Relaxed structures from a DFT study of C2H2 adsorbed on N-terminated ε-TaN(10-11)

They can include metastable forms and reference structures, such as a clean host or a free molecule. Learned potentials proposed many of the starting structures, and made any amorphous part.

A slab (C2H2N48Ta48), relaxed in rev-vdW-DF2 with the first 56 atoms held:
100
Lattice="10.7408 0 0 0 10.4199 0 0 0 25" pbc="T T F"
N 3.712 1.023 6
N 9.083 3.628 6
N 3.712 6.233 6
N 9.083 8.838 6
Ta 5.541 0 6.553
Ta 0.17 2.605 6.553
Ta 5.541 5.21 6.553
Ta 0.17 7.815 6.553
Ta 2.224 0 6.961
N 7.594 0.559 6.961
Ta 7.594 2.605 6.961
N 2.224 3.164 6.961
Ta 2.224 5.21 6.961
N 7.594 5.769 6.961
Ta 7.594 7.815 6.961
N 2.224 8.374 6.961
Ta 9.648 0 7.369
Ta 4.277 2.605 7.369
Ta 9.648 5.21 7.369
Ta 4.277 7.815 7.369
N 0.735 1.023 7.922
N 6.106 3.628 7.922
N 0.735 6.233 7.922
N 6.106 8.838 7.922
N 5.292 1.023 8.447
N 10.662 3.628 8.447
N 5.292 6.233 8.447
N 10.662 8.838 8.447
Ta 7.12 0 9
Ta 1.75 2.605 9
Ta 7.12 5.21 9
Ta 1.75 7.815 9
Ta 3.803 0 9.408
N 9.174 0.559 9.408
Ta 9.174 2.605 9.408
N 3.803 3.164 9.408
Ta 3.803 5.21 9.408
N 9.174 5.769 9.408
Ta 9.174 7.815 9.408
N 3.803 8.374 9.408
Ta 0.486 0 9.816
Ta 5.857 2.605 9.816
Ta 0.486 5.21 9.816
Ta 5.857 7.815 9.816
N 2.315 1.023 10.369
N 7.685 3.628 10.369
N 2.315 6.233 10.369
N 7.685 8.838 10.369
N 6.872 1.023 10.894
N 1.501 3.628 10.894
N 6.872 6.233 10.894
N 1.501 8.838 10.894
Ta 8.7 0 11.447
Ta 3.33 2.605 11.447
Ta 8.7 5.21 11.447
Ta 3.33 7.815 11.447
Ta 0.013 7.816 11.842
Ta 5.401 10.39 11.847
N 0.015 0.566 11.864
Ta 0.017 2.605 11.857
N 5.376 3.157 11.865
Ta 5.378 5.2 11.863
N 0.012 5.775 11.851
N 5.382 8.351 11.858
Ta 2.069 0.001 12.276
Ta 7.431 2.6 12.272
Ta 2.064 5.227 12.266
Ta 7.437 7.803 12.258
N 3.928 1.004 12.808
N 9.275 3.631 12.8
N 3.876 6.247 12.797
N 9.268 8.844 12.794
N 8.424 1.004 13.333
N 3.049 3.608 13.303
N 8.412 6.21 13.329
N 3.053 8.82 13.328
Ta 10.355 0.053 13.941
Ta 10.353 5.236 13.942
Ta 4.974 7.773 13.93
Ta 4.954 2.572 13.963
Ta 6.896 10.363 14.24
N 6.997 3.195 14.329
Ta 6.856 5.207 14.264
N 1.583 5.87 14.255
Ta 1.47 7.85 14.251
N 6.996 8.349 14.313
N 1.666 0.604 14.362
Ta 1.572 2.652 14.416
Ta 9.113 2.654 14.607
Ta 9.09 7.857 14.589
Ta 3.733 10.402 14.605
Ta 3.654 5.114 14.659
N 5.425 0.871 15.133
N 10.689 3.635 15.189
N 5.352 6.122 15.158
N 10.72 8.815 15.162
C 3.772 3.024 15.795
C 2.641 3.841 16.047
H 4.287 2.525 16.63
H 2.128 3.932 17.009

A slab (C2H2N48Ta48), relaxed in rev-vdW-DF2 with the first 56 atoms held:
100
Lattice="10.7408 0 0 0 10.4199 0 0 0 25" pbc="T T F"
N 3.712 1.023 6
N 9.083 3.628 6
N 3.712 6.233 6
N 9.083 8.838 6
Ta 5.541 0 6.553
Ta 0.17 2.605 6.553
Ta 5.541 5.21 6.553
Ta 0.17 7.815 6.553
Ta 2.224 0 6.961
N 7.594 0.559 6.961
Ta 7.594 2.605 6.961
N 2.224 3.164 6.961
Ta 2.224 5.21 6.961
N 7.594 5.769 6.961
Ta 7.594 7.815 6.961
N 2.224 8.374 6.961
Ta 9.648 0 7.369
Ta 4.277 2.605 7.369
Ta 9.648 5.21 7.369
Ta 4.277 7.815 7.369
N 0.735 1.023 7.922
N 6.106 3.628 7.922
N 0.735 6.233 7.922
N 6.106 8.838 7.922
N 5.292 1.023 8.447
N 10.662 3.628 8.447
N 5.292 6.233 8.447
N 10.662 8.838 8.447
Ta 7.12 0 9
Ta 1.75 2.605 9
Ta 7.12 5.21 9
Ta 1.75 7.815 9
Ta 3.803 0 9.408
N 9.174 0.559 9.408
Ta 9.174 2.605 9.408
N 3.803 3.164 9.408
Ta 3.803 5.21 9.408
N 9.174 5.769 9.408
Ta 9.174 7.815 9.408
N 3.803 8.374 9.408
Ta 0.486 0 9.816
Ta 5.857 2.605 9.816
Ta 0.486 5.21 9.816
Ta 5.857 7.815 9.816
N 2.315 1.023 10.369
N 7.685 3.628 10.369
N 2.315 6.233 10.369
N 7.685 8.838 10.369
N 6.872 1.023 10.894
N 1.501 3.628 10.894
N 6.872 6.233 10.894
N 1.501 8.838 10.894
Ta 8.7 0 11.447
Ta 3.33 2.605 11.447
Ta 8.7 5.21 11.447
Ta 3.33 7.815 11.447
Ta 5.383 0.001 11.842
Ta 0.031 2.575 11.846
N 0.012 0.536 11.858
N 5.385 3.171 11.864
Ta 5.388 5.21 11.857
N 0.006 5.762 11.865
Ta 0.007 7.805 11.863
N 5.382 8.38 11.851
Ta 7.439 2.606 12.277
Ta 2.061 5.205 12.272
Ta 7.434 7.832 12.266
Ta 2.066 10.408 12.258
N 3.898 1.029 12.794
N 9.299 3.609 12.808
N 3.905 6.236 12.8
N 9.246 8.852 12.797
N 8.423 1.005 13.329
N 3.054 3.609 13.333
N 8.419 6.213 13.303
N 3.042 8.815 13.329
Ta 4.985 2.658 13.942
Ta 4.982 7.841 13.942
Ta 10.344 10.378 13.93
Ta 10.325 5.177 13.963
Ta 1.525 2.549 14.24
Ta 6.839 0.035 14.251
N 1.625 0.535 14.313
N 1.627 5.8 14.329
Ta 1.485 7.812 14.264
N 6.953 8.475 14.255
N 7.036 3.209 14.362
Ta 6.942 5.258 14.416
Ta 3.72 0.042 14.589
Ta 9.103 2.587 14.605
Ta 3.743 5.259 14.607
Ta 9.025 7.718 14.659
N 0.054 3.477 15.133
N 5.349 1 15.162
N 5.319 6.241 15.19
N 10.722 8.728 15.158
C 9.141 5.628 15.794
C 8.01 6.445 16.045
H 9.654 5.127 16.628
H 7.498 6.541 17.007

A slab (C2H2N48Ta48), relaxed in rev-vdW-DF2 with the first 56 atoms held:
100
Lattice="10.7408 0 0 0 10.4199 0 0 0 25" pbc="T T F"
N 3.712 1.023 6
N 9.083 3.628 6
N 3.712 6.233 6
N 9.083 8.838 6
Ta 5.541 0 6.553
Ta 0.17 2.605 6.553
Ta 5.541 5.21 6.553
Ta 0.17 7.815 6.553
Ta 2.224 0 6.961
N 7.594 0.559 6.961
Ta 7.594 2.605 6.961
N 2.224 3.164 6.961
Ta 2.224 5.21 6.961
N 7.594 5.769 6.961
Ta 7.594 7.815 6.961
N 2.224 8.374 6.961
Ta 9.648 0 7.369
Ta 4.277 2.605 7.369
Ta 9.648 5.21 7.369
Ta 4.277 7.815 7.369
N 0.735 1.023 7.922
N 6.106 3.628 7.922
N 0.735 6.233 7.922
N 6.106 8.838 7.922
N 5.292 1.023 8.447
N 10.662 3.628 8.447
N 5.292 6.233 8.447
N 10.662 8.838 8.447
Ta 7.12 0 9
Ta 1.75 2.605 9
Ta 7.12 5.21 9
Ta 1.75 7.815 9
Ta 3.803 0 9.408
N 9.174 0.559 9.408
Ta 9.174 2.605 9.408
N 3.803 3.164 9.408
Ta 3.803 5.21 9.408
N 9.174 5.769 9.408
Ta 9.174 7.815 9.408
N 3.803 8.374 9.408
Ta 0.486 0 9.816
Ta 5.857 2.605 9.816
Ta 0.486 5.21 9.816
Ta 5.857 7.815 9.816
N 2.315 1.023 10.369
N 7.685 3.628 10.369
N 2.315 6.233 10.369
N 7.685 8.838 10.369
N 6.872 1.023 10.894
N 1.501 3.628 10.894
N 6.872 6.233 10.894
N 1.501 8.838 10.894
Ta 8.7 0 11.447
Ta 3.33 2.605 11.447
Ta 8.7 5.21 11.447
Ta 3.33 7.815 11.447
Ta 5.386 5.202 11.846
Ta 0.021 7.795 11.844
Ta 5.381 10.415 11.842
N 0.006 0.548 11.865
Ta 0.018 2.591 11.861
N 5.384 3.161 11.859
N 0.013 5.755 11.85
N 5.379 8.377 11.855
Ta 7.439 2.615 12.273
Ta 2.069 5.207 12.258
Ta 7.43 7.813 12.268
Ta 2.054 10.416 12.279
N 3.908 1.022 12.798
N 9.264 3.636 12.786
N 3.902 6.236 12.792
N 9.276 8.818 12.805
N 8.445 1.02 13.327
N 3.039 3.608 13.33
N 8.415 6.21 13.323
N 3.039 8.816 13.333
Ta 4.986 2.621 13.943
Ta 10.344 5.199 13.922
Ta 4.973 7.852 13.931
Ta 10.305 10.393 13.977
N 1.633 0.592 14.325
Ta 1.494 2.61 14.261
N 6.964 3.23 14.31
Ta 6.847 5.231 14.262
N 1.634 5.784 14.307
Ta 1.498 7.79 14.253
N 7.005 8.383 14.329
Ta 6.94 0.003 14.372
Ta 3.749 0.04 14.605
Ta 3.718 5.248 14.592
Ta 9.085 7.798 14.597
Ta 9.021 2.595 14.655
N 0.018 3.592 15.12
N 5.359 0.996 15.182
N 5.354 6.198 15.163
N 0.013 8.717 15.158
C 8.526 0.353 15.844
C 9.776 1.02 15.863
H 10.476 1.004 16.703
H 8.216 10.28 16.792

A slab (C2H2N48Ta48), relaxed in rev-vdW-DF2 with the first 56 atoms held:
100
Lattice="10.7408 0 0 0 10.4199 0 0 0 25" pbc="T T F"
N 3.712 1.023 6
N 9.083 3.628 6
N 3.712 6.233 6
N 9.083 8.838 6
Ta 5.541 0 6.553
Ta 0.17 2.605 6.553
Ta 5.541 5.21 6.553
Ta 0.17 7.815 6.553
Ta 2.224 0 6.961
N 7.594 0.559 6.961
Ta 7.594 2.605 6.961
N 2.224 3.164 6.961
Ta 2.224 5.21 6.961
N 7.594 5.769 6.961
Ta 7.594 7.815 6.961
N 2.224 8.374 6.961
Ta 9.648 0 7.369
Ta 4.277 2.605 7.369
Ta 9.648 5.21 7.369
Ta 4.277 7.815 7.369
N 0.735 1.023 7.922
N 6.106 3.628 7.922
N 0.735 6.233 7.922
N 6.106 8.838 7.922
N 5.292 1.023 8.447
N 10.662 3.628 8.447
N 5.292 6.233 8.447
N 10.662 8.838 8.447
Ta 7.12 0 9
Ta 1.75 2.605 9
Ta 7.12 5.21 9
Ta 1.75 7.815 9
Ta 3.803 0 9.408
N 9.174 0.559 9.408
Ta 9.174 2.605 9.408
N 3.803 3.164 9.408
Ta 3.803 5.21 9.408
N 9.174 5.769 9.408
Ta 9.174 7.815 9.408
N 3.803 8.374 9.408
Ta 0.486 0 9.816
Ta 5.857 2.605 9.816
Ta 0.486 5.21 9.816
Ta 5.857 7.815 9.816
N 2.315 1.023 10.369
N 7.685 3.628 10.369
N 2.315 6.233 10.369
N 7.685 8.838 10.369
N 6.872 1.023 10.894
N 1.501 3.628 10.894
N 6.872 6.233 10.894
N 1.501 8.838 10.894
Ta 8.7 0 11.447
Ta 3.33 2.605 11.447
Ta 8.7 5.21 11.447
Ta 3.33 7.815 11.447
Ta 0.011 2.601 11.842
Ta 0.016 7.807 11.846
Ta 5.392 10.4 11.844
N 0.009 0.562 11.855
N 5.376 3.153 11.865
Ta 5.388 5.196 11.861
N 0.014 5.766 11.859
N 5.383 8.36 11.85
Ta 7.425 2.602 12.279
Ta 2.069 5.22 12.273
Ta 7.439 7.812 12.258
Ta 2.059 10.418 12.268
N 3.906 1.003 12.805
N 9.278 3.627 12.799
N 3.894 6.241 12.786
N 9.273 8.841 12.792
N 8.41 1.002 13.333
N 3.075 3.625 13.327
N 8.41 6.213 13.33
N 3.045 8.815 13.323
Ta 10.343 0.037 13.931
Ta 10.356 5.226 13.944
Ta 4.974 7.805 13.922
Ta 4.934 2.578 13.976
N 1.635 0.568 14.329
N 7.004 3.197 14.325
Ta 6.864 5.215 14.261
N 1.594 5.835 14.31
Ta 1.477 7.835 14.262
N 7.005 8.389 14.307
Ta 6.869 10.395 14.253
Ta 1.57 2.607 14.371
Ta 9.12 2.645 14.605
Ta 9.089 7.853 14.592
Ta 3.714 10.403 14.598
Ta 3.65 5.2 14.655
N 5.388 6.198 15.12
N 5.384 0.903 15.158
N 10.73 3.6 15.181
N 10.724 8.803 15.163
C 3.157 2.953 15.843
C 4.405 3.626 15.863
H 5.108 3.605 16.7
H 2.85 2.458 16.79
